Relaxed structures from a DFT study of Cu substituting for Rh at the Σ3 (111)[1-10] symmetric tilt grain boundary in CsCl-type RhAl

They can include metastable forms and reference structures, such as a clean host or a free molecule. Learned potentials proposed many of the starting structures, and made any amorphous part.

A periodic cell (Al64CuRh63), relaxed in r2SCAN:
128
Lattice="11.9142 0 0 0 11.9142 0 0 0 11.9142" pbc="T T T"
Rh 2.976 0 0.001
Rh 5.956 0 0
Rh 8.935 0 0
Cu 11.913 0 0
Rh 2.975 2.976 0
Rh 5.955 2.98 0
Rh 8.936 2.977 0
Rh 11.912 2.978 0
Rh 2.978 5.957 0
Rh 5.956 5.957 0
Rh 8.933 5.957 0
Rh 11.913 5.957 0
Rh -0.001 8.937 0.001
Rh 2.975 8.937 0.001
Rh 5.956 8.934 0
Rh 8.936 8.938 0
Al 1.479 1.48 1.481
Al 4.465 1.485 1.486
Al 7.447 1.485 1.486
Al 10.432 1.48 1.481
Al 1.484 4.465 1.486
Al 4.464 4.465 1.489
Al 7.447 4.465 1.489
Al 10.427 4.465 1.486
Al 1.484 7.449 1.486
Al 4.464 7.449 1.489
Al 7.447 7.449 1.489
Al 10.427 7.449 1.486
Al 1.479 10.435 1.481
Al 4.465 10.429 1.486
Al 7.447 10.429 1.486
Al 10.432 10.435 1.481
Rh 2.974 0 2.976
Rh 5.956 0 2.98
Rh 8.937 0 2.977
Rh 11.912 0 2.978
Rh 2.976 2.978 2.979
Rh 5.956 2.978 2.978
Rh 8.935 2.978 2.979
Rh 11.913 2.976 2.977
Rh 2.976 5.957 2.978
Rh 5.956 5.957 2.977
Rh 8.935 5.957 2.978
Rh 11.913 5.957 2.98
Rh 2.976 8.937 2.979
Rh 5.956 8.937 2.978
Rh 8.935 8.936 2.978
Rh 11.913 8.938 2.977
Al 1.483 1.485 4.467
Al 4.464 1.488 4.466
Al 7.447 1.488 4.466
Al 10.428 1.485 4.467
Al 1.487 4.465 4.466
Al 4.466 4.467 4.467
Al 7.446 4.467 4.468
Al 10.424 4.465 4.466
Al 1.487 7.449 4.466
Al 4.466 7.447 4.467
Al 7.446 7.447 4.468
Al 10.424 7.449 4.466
Al 1.484 10.429 4.467
Al 4.464 10.426 4.466
Al 7.447 10.426 4.466
Al 10.427 10.429 4.467
Rh 2.978 0 5.957
Rh 5.956 0 5.957
Rh 8.933 0 5.958
Rh 11.913 0 5.957
Rh 2.976 2.978 5.957
Rh 5.956 2.977 5.957
Rh 8.935 2.978 5.958
Rh 11.913 2.98 5.957
Rh 2.975 5.957 5.957
Rh 5.956 5.957 5.957
Rh 8.936 5.957 5.957
Rh 11.913 5.957 5.957
Rh 2.976 8.937 5.957
Rh 5.956 8.937 5.957
Rh 8.935 8.937 5.958
Rh 11.913 8.934 5.958
Al 1.484 1.485 7.448
Al 4.464 1.488 7.449
Al 7.447 1.488 7.449
Al 10.427 1.485 7.448
Al 1.487 4.465 7.449
Al 4.465 4.467 7.447
Al 7.446 4.467 7.448
Al 10.424 4.465 7.449
Al 1.487 7.449 7.449
Al 4.466 7.447 7.448
Al 7.446 7.447 7.448
Al 10.424 7.449 7.449
Al 1.484 10.429 7.448
Al 4.464 10.426 7.449
Al 7.447 10.426 7.449
Al 10.428 10.429 7.448
Rh 2.974 0 8.938
Rh 5.956 0 8.935
Rh 8.937 0 8.938
Rh 11.913 0 8.937
Rh 2.976 2.978 8.937
Rh 5.956 2.978 8.937
Rh 8.935 2.978 8.936
Rh 11.913 2.976 8.938
Rh 2.976 5.957 8.937
Rh 5.956 5.957 8.938
Rh 8.935 5.957 8.937
Rh 11.913 5.957 8.935
Rh 2.976 8.936 8.936
Rh 5.956 8.937 8.937
Rh 8.935 8.936 8.937
Rh 11.913 8.938 8.938
Al 1.479 1.48 10.434
Al 4.465 1.485 10.429
Al 7.447 1.485 10.429
Al 10.432 1.48 10.434
Al 1.484 4.465 10.429
Al 4.464 4.465 10.426
Al 7.447 4.465 10.426
Al 10.427 4.465 10.429
Al 1.484 7.449 10.429
Al 4.464 7.449 10.426
Al 7.447 7.449 10.426
Al 10.427 7.449 10.429
Al 1.48 10.434 10.434
Al 4.464 10.429 10.429
Al 7.447 10.429 10.429
Al 10.432 10.435 10.434

A periodic cell (Al56CuRh55), relaxed in r2SCAN with the first 20 atoms held:
112
Lattice="8.4246 0 0 4.2123 7.2959 0 0 0 24.8671" pbc="T T T"
Rh 2.106 1.216 0
Rh 6.318 1.216 0
Rh 4.212 4.864 0
Rh 8.425 4.864 0
Al 0 0 1.223
Al 4.212 0 1.223
Al 2.106 3.648 1.223
Al 6.318 3.648 1.223
Rh 4.212 2.432 1.934
Rh 8.425 2.432 1.934
Rh 6.318 6.08 1.934
Rh 10.531 6.08 1.934
Rh 4.212 2.432 22.933
Rh 8.425 2.432 22.933
Rh 6.318 6.08 22.933
Rh 10.531 6.08 22.933
Al 0 0 23.644
Al 4.212 0 23.644
Al 2.106 3.648 23.644
Al 6.318 3.648 23.644
Al 2.106 1.215 2.709
Al 6.318 1.216 2.708
Al 4.212 4.863 2.709
Al 8.424 4.864 2.706
Rh 2.106 3.647 3.676
Rh 6.318 3.647 3.676
Rh 4.212 7.295 3.677
Rh 8.424 7.295 3.676
Al 4.212 2.43 4.474
Al 8.424 2.429 4.476
Al 6.317 6.079 4.476
Al 10.531 6.079 4.476
Rh 2.105 1.213 5.359
Rh 6.319 1.213 5.359
Rh 4.212 4.862 5.358
Rh 8.424 4.862 5.352
Al 2.106 3.644 6.213
Al 6.318 3.644 6.213
Al 4.212 7.293 6.215
Al 8.424 7.293 6.213
Rh 4.212 2.428 7.063
Rh 8.424 2.429 7.074
Rh 6.319 6.075 7.074
Rh 10.53 6.075 7.074
Al 8.424 4.859 7.93
Al 2.106 1.211 7.957
Al 6.318 1.211 7.957
Al 4.212 4.859 7.957
Rh 4.212 0.003 8.752
Rh 2.113 3.638 8.752
Rh 6.311 3.638 8.752
Rh 4.212 7.291 8.755
Al 4.212 2.427 9.696
Al 8.424 2.407 9.715
Al 6.301 6.083 9.714
Al 10.547 6.083 9.714
Rh 8.424 4.858 10.441
Rh 2.133 1.225 10.521
Rh 6.291 1.225 10.522
Rh 4.212 4.827 10.521
Al 6.372 3.673 11.195
Al 10.476 3.673 11.195
Al 8.424 7.226 11.195
Al 4.212 7.29 11.207
Cu 4.212 2.431 12.434
Rh 8.424 2.455 12.434
Rh 6.341 6.064 12.434
Rh 10.508 6.064 12.433
Al 6.373 3.673 13.672
Al 10.477 3.673 13.672
Al 8.425 7.226 13.672
Al 4.213 7.29 13.66
Rh 2.134 1.226 14.345
Rh 6.292 1.225 14.346
Rh 4.213 4.827 14.346
Rh 8.425 4.858 14.426
Al 4.213 2.427 15.172
Al 8.425 2.407 15.152
Al 6.302 6.084 15.153
Al 10.548 6.084 15.153
Rh 4.213 0.004 16.115
Rh 2.113 3.638 16.115
Rh 6.312 3.639 16.115
Rh 4.213 7.292 16.112
Al 2.107 1.211 16.91
Al 6.318 1.211 16.91
Al 4.213 4.86 16.91
Al 8.425 4.859 16.937
Rh 4.212 2.428 17.804
Rh 8.425 2.429 17.793
Rh 6.319 6.075 17.793
Rh 10.53 6.075 17.793
Al 2.107 3.644 18.654
Al 6.318 3.644 18.654
Al 4.212 7.293 18.652
Al 8.425 7.293 18.654
Rh 2.106 1.214 19.508
Rh 6.319 1.213 19.508
Rh 4.212 4.862 19.509
Rh 8.425 4.862 19.515
Al 4.212 2.43 20.393
Al 8.425 2.429 20.39
Al 6.318 6.079 20.39
Al 10.531 6.079 20.39
Rh 2.106 3.647 21.191
Rh 6.318 3.647 21.191
Rh 4.212 7.295 21.19
Rh 8.425 7.295 21.191
Al 2.106 1.216 22.158
Al 6.319 1.216 22.158
Al 4.212 4.864 22.158
Al 8.425 4.864 22.161

A periodic cell (Al56CuRh55), relaxed in r2SCAN with the first 20 atoms held:
112
Lattice="8.4246 0 0 4.2123 7.2959 0 0 0 24.8671" pbc="T T T"
Rh 2.106 1.216 0
Rh 6.318 1.216 0
Rh 4.212 4.864 0
Rh 8.425 4.864 0
Al 0 0 1.223
Al 4.212 0 1.223
Al 2.106 3.648 1.223
Al 6.318 3.648 1.223
Rh 4.212 2.432 1.934
Rh 8.425 2.432 1.934
Rh 6.318 6.08 1.934
Rh 10.531 6.08 1.934
Rh 4.212 2.432 22.933
Rh 8.425 2.432 22.933
Rh 6.318 6.08 22.933
Rh 10.531 6.08 22.933
Al 0 0 23.644
Al 4.212 0 23.644
Al 2.106 3.648 23.644
Al 6.318 3.648 23.644
Al 2.106 1.216 2.717
Al 6.318 1.218 2.711
Al 4.214 4.863 2.711
Al 8.423 4.863 2.711
Rh 4.212 -0.001 3.674
Rh 2.106 3.647 3.675
Rh 6.319 3.647 3.672
Rh 4.213 7.295 3.675
Al 4.211 2.43 4.484
Al 8.425 2.43 4.484
Al 6.319 6.08 4.484
Al 10.531 6.079 4.472
Rh 6.319 1.226 5.349
Rh 8.415 4.857 5.35
Rh 2.106 1.215 5.362
Rh 4.223 4.856 5.35
Al 2.106 3.646 6.211
Al 6.319 3.645 6.225
Al 4.212 7.293 6.212
Al 8.425 7.293 6.211
Rh 10.531 6.077 7.024
Rh 4.205 2.424 7.081
Rh 8.432 2.424 7.081
Rh 6.319 6.085 7.081
Al 6.319 1.215 7.943
Al 4.215 4.859 7.944
Al 8.422 4.858 7.944
Al 2.106 1.212 8.025
Rh 10.531 3.658 8.736
Rh 8.437 7.285 8.737
Rh 12.625 7.285 8.738
Rh 6.319 3.643 8.757
Al 4.146 2.389 9.743
Al 8.492 2.389 9.743
Al 6.318 6.149 9.741
Al 10.531 6.074 9.68
Rh 6.318 1.218 10.486
Rh 4.22 4.854 10.487
Rh 8.417 4.854 10.487
Al 6.318 3.642 11.203
Al 10.531 3.662 11.173
Al 8.442 7.28 11.174
Al 12.618 7.279 11.174
Cu 2.105 1.211 11.745
Rh 10.53 6.077 12.422
Rh 4.269 2.461 12.473
Rh 8.367 2.463 12.473
Rh 6.319 6.011 12.475
Al 2.106 3.646 13.634
Al 4.209 7.287 13.635
Al 8.428 7.287 13.635
Al 6.318 3.641 13.668
Rh 2.106 1.209 14.371
Rh 6.318 1.21 14.377
Rh 4.212 4.857 14.377
Rh 8.424 4.857 14.377
Al 10.53 6.074 15.142
Al 4.213 2.426 15.157
Al 8.423 2.426 15.157
Al 6.318 6.072 15.157
Rh 2.106 3.637 16.106
Rh 6.318 3.642 16.123
Rh 4.216 7.293 16.106
Rh 8.42 7.293 16.106
Al 2.106 1.211 16.929
Al 6.318 1.209 16.916
Al 4.21 4.86 16.916
Al 8.426 4.86 16.916
Rh 4.213 2.428 17.796
Rh 8.423 2.428 17.796
Rh 6.318 6.074 17.796
Rh 10.53 6.075 17.79
Al 2.106 3.645 18.649
Al 4.212 7.292 18.65
Al 8.425 7.292 18.65
Al 6.318 3.645 18.658
Rh 2.106 1.214 19.51
Rh 6.318 1.212 19.508
Rh 4.211 4.863 19.508
Rh 8.426 4.862 19.508
Al 4.213 2.43 20.39
Al 8.424 2.43 20.39
Al 6.318 6.078 20.39
Al 10.531 6.078 20.39
Rh 2.106 3.647 21.189
Rh 6.318 3.647 21.191
Rh 4.212 7.295 21.19
Rh 8.424 7.295 21.19
Al 2.106 1.216 22.16
Al 6.318 1.215 22.158
Al 4.212 4.864 22.158
Al 8.425 4.864 22.158

A slab (Al56CuRh55), relaxed in r2SCAN with the first 20 atoms held:
112
Lattice="8.4246 0 0 4.2123 7.2959 0 0 0 36.31" pbc="T T F"
Rh 4.208 2.438 16.63
Rh 8.42 2.438 16.63
Rh 6.314 6.086 16.63
Rh 10.526 6.086 16.63
Al 4.208 0.006 17.323
Al 8.421 0.006 17.323
Al 6.314 3.654 17.323
Al 10.527 3.654 17.323
Rh 2.102 1.222 18.542
Rh 6.314 1.222 18.542
Rh 4.208 4.87 18.542
Rh 8.42 4.87 18.542
Al 4.208 0.006 19.759
Al 8.421 0.006 19.759
Al 6.314 3.654 19.759
Al 10.527 3.654 19.759
Rh 4.208 2.438 20.448
Rh 8.42 2.438 20.448
Rh 6.314 6.086 20.448
Rh 10.526 6.086 20.448
Rh 8.417 2.434 6.498
Rh 6.31 6.085 6.498
Rh 10.525 6.085 6.498
Cu 4.205 2.437 6.627
Al 8.418 0.004 7.11
Al 6.359 3.679 7.146
Al 10.476 3.679 7.146
Al 8.418 7.246 7.146
Rh 4.205 4.81 8.049
Rh 2.149 1.248 8.052
Rh 6.262 1.248 8.052
Rh 8.418 4.868 8.107
Al 8.418 2.424 8.88
Al 6.302 6.089 8.881
Al 10.534 6.089 8.881
Al 4.205 2.435 8.987
Rh 4.206 0.006 9.8
Rh 8.418 0.004 9.782
Rh 6.31 3.651 9.8
Rh 10.525 3.651 9.8
Al 2.097 1.218 10.583
Al 6.315 1.218 10.583
Al 4.206 4.87 10.582
Al 8.418 4.867 10.599
Rh 4.206 2.437 11.525
Rh 8.418 2.436 11.494
Rh 6.312 6.084 11.494
Rh 10.525 6.084 11.494
Al 4.206 0.002 12.322
Al 8.419 0.004 12.317
Al 6.314 3.653 12.322
Al 10.523 3.653 12.322
Rh 2.099 1.22 13.197
Rh 6.314 1.22 13.197
Rh 4.207 4.87 13.197
Rh 8.419 4.869 13.201
Al 4.207 2.436 14.085
Al 8.419 2.435 14.073
Al 6.311 6.085 14.073
Al 10.527 6.085 14.073
Rh 4.207 0.004 14.877
Rh 8.419 0.005 14.876
Rh 6.314 3.653 14.877
Rh 10.525 3.653 14.877
Al 2.101 1.221 15.834
Al 6.314 1.221 15.834
Al 4.207 4.87 15.834
Al 8.42 4.869 15.837
Al 2.102 1.222 21.247
Al 6.314 1.221 21.247
Al 4.208 4.87 21.247
Al 8.42 4.87 21.247
Rh 4.208 0.005 22.202
Rh 8.42 0.005 22.201
Rh 6.314 3.653 22.201
Rh 10.526 3.653 22.201
Al 4.208 2.437 23.013
Al 8.42 2.437 23.013
Al 6.314 6.085 23.013
Al 10.526 6.085 23.013
Rh 2.102 1.221 23.878
Rh 6.314 1.221 23.878
Rh 4.208 4.869 23.877
Rh 8.42 4.869 23.877
Al 4.208 0.005 24.753
Al 8.42 0.005 24.753
Al 6.314 3.653 24.753
Al 10.526 3.653 24.753
Rh 4.208 2.437 25.588
Rh 8.42 2.437 25.588
Rh 6.314 6.084 25.588
Rh 10.526 6.084 25.588
Al 2.102 1.221 26.475
Al 6.314 1.221 26.475
Al 4.208 4.869 26.475
Al 8.42 4.869 26.475
Rh 4.208 0.005 27.26
Rh 8.42 0.005 27.26
Rh 6.314 3.653 27.26
Rh 10.526 3.653 27.26
Al 4.208 2.437 28.316
Al 8.42 2.437 28.317
Al 6.314 6.085 28.316
Al 10.526 6.085 28.317
Rh 2.102 1.222 28.96
Rh 6.314 1.222 28.96
Rh 4.208 4.87 28.96
Rh 8.42 4.87 28.96
Al 4.208 0.005 29.818
Al 8.42 0.005 29.818
Al 6.314 3.653 29.818
Al 10.526 3.653 29.818

A slab (Al56CuRh55), relaxed in r2SCAN with the first 20 atoms held:
112
Lattice="8.4246 0 0 4.2123 7.2959 0 0 0 36.31" pbc="T T F"
Rh 4.208 2.438 16.63
Rh 8.42 2.438 16.63
Rh 6.314 6.086 16.63
Rh 10.526 6.086 16.63
Al 4.208 0.006 17.323
Al 8.421 0.006 17.323
Al 6.314 3.654 17.323
Al 10.527 3.654 17.323
Rh 2.102 1.222 18.542
Rh 6.314 1.222 18.542
Rh 4.208 4.87 18.542
Rh 8.42 4.87 18.542
Al 4.208 0.006 19.759
Al 8.421 0.006 19.759
Al 6.314 3.654 19.759
Al 10.527 3.654 19.759
Rh 4.208 2.438 20.448
Rh 8.42 2.438 20.448
Rh 6.314 6.086 20.448
Rh 10.526 6.086 20.448
Rh 8.418 2.435 6.48
Rh 4.206 2.522 6.548
Rh 6.238 6.04 6.546
Rh 10.599 6.04 6.546
Al 4.206 0.005 7.1
Al 8.418 0.055 7.134
Al 6.357 3.625 7.134
Al 10.479 3.625 7.134
Cu 4.206 4.868 7.952
Rh 2.105 1.215 8.098
Rh 6.306 1.215 8.098
Rh 8.418 4.875 8.098
Al 4.206 2.421 8.907
Al 8.418 2.436 8.88
Al 6.323 6.09 8.906
Al 10.513 6.09 8.906
Rh 4.206 0.004 9.809
Rh 2.12 3.663 9.793
Rh 6.292 3.663 9.793
Rh 4.206 7.277 9.794
Al 2.098 1.22 10.598
Al 6.315 1.22 10.598
Al 4.206 4.868 10.601
Al 8.419 4.865 10.597
Rh 4.207 2.444 11.497
Rh 8.419 2.437 11.506
Rh 6.307 6.08 11.497
Rh 10.531 6.08 11.497
Al 4.207 0.004 12.322
Al 8.419 0.005 12.324
Al 6.314 3.651 12.325
Al 10.524 3.651 12.325
Rh 2.104 1.218 13.197
Rh 6.31 1.218 13.197
Rh 4.207 4.869 13.204
Rh 8.419 4.873 13.197
Al 4.207 2.437 14.077
Al 8.419 2.437 14.077
Al 6.313 6.084 14.077
Al 10.526 6.084 14.077
Rh 4.207 0.005 14.878
Rh 8.42 0.006 14.877
Rh 6.314 3.652 14.876
Rh 10.525 3.652 14.876
Al 2.101 1.222 15.836
Al 6.314 1.222 15.836
Al 4.208 4.869 15.837
Al 8.42 4.869 15.837
Al 2.102 1.222 21.247
Al 6.314 1.222 21.247
Al 4.208 4.87 21.248
Al 8.42 4.87 21.247
Rh 4.208 0.005 22.202
Rh 8.42 0.005 22.202
Rh 6.314 3.653 22.202
Rh 10.526 3.653 22.202
Al 4.208 2.437 23.013
Al 8.42 2.437 23.013
Al 6.314 6.085 23.013
Al 10.526 6.085 23.013
Rh 2.102 1.221 23.877
Rh 6.314 1.221 23.877
Rh 4.208 4.869 23.877
Rh 8.42 4.869 23.877
Al 4.208 0.005 24.753
Al 8.42 0.005 24.753
Al 6.314 3.653 24.753
Al 10.526 3.653 24.753
Rh 4.208 2.437 25.587
Rh 8.42 2.437 25.587
Rh 6.314 6.085 25.587
Rh 10.526 6.085 25.587
Al 2.102 1.221 26.475
Al 6.314 1.221 26.475
Al 4.208 4.869 26.475
Al 8.42 4.869 26.475
Rh 4.208 0.006 27.259
Rh 8.42 0.006 27.259
Rh 6.314 3.654 27.259
Rh 10.526 3.654 27.259
Al 4.208 2.438 28.316
Al 8.42 2.438 28.316
Al 6.314 6.086 28.316
Al 10.526 6.086 28.316
Rh 2.102 1.222 28.96
Rh 6.314 1.222 28.96
Rh 4.208 4.87 28.959
Rh 8.42 4.87 28.96
Al 4.208 0.005 29.817
Al 8.42 0.006 29.817
Al 6.314 3.654 29.817
Al 10.526 3.654 29.817
